Relaxed crystal structures

Cd(OH)F (P212121), relaxed in r2SCAN+rVV10:
{"group": "P2_12_12_1", "cell": {"a": 4.783, "b": 5.541, "c": 6.822}, "sites": [["Cd", "4a", 0.2654, 0.0152, 0.1258], ["O", "4a", 0.4873, 0.3757, 0.1216], ["F", "4a", 0.0267, 0.6537, 0.1258], ["H", "4a", 0.3252, 0.4836, 0.1178]]}

Cd2(OH)2ClF (Pmc21), relaxed in r2SCAN+rVV10:
{"group": "Pmc2_1", "cell": {"a": 3.584, "b": 6.142, "c": 10.043}, "sites": [["Cd", "2a", 0, 0.3059, -0.0146], ["Cd", "2b", 0.5, 0.8218, 0], ["Cl", "2a", 0, 0.3449, 0.3257], ["F", "2b", 0.5, 0.8607, 0.3758], ["O", "2a", 0, -0.0204, 0.0892], ["O", "2b", 0.5, 0.48, 0.0724], ["H", "2a", 0, 0.9939, 0.1851], ["H", "2b", 0.5, 0.468, 0.1685]]}

Cd(OH)Cl (R3m), relaxed in r2SCAN+rVV10:
{"group": "R3m", "cell": {"a": 3.665, "c": 15.265}, "sites": [["Cd", "3a", 0, 0, 0], ["Cl", "3a", 0, 0, 0.2214], ["O", "3a", 0, 0, 0.7183], ["H", "3a", 0, 0, 0.7817]]}
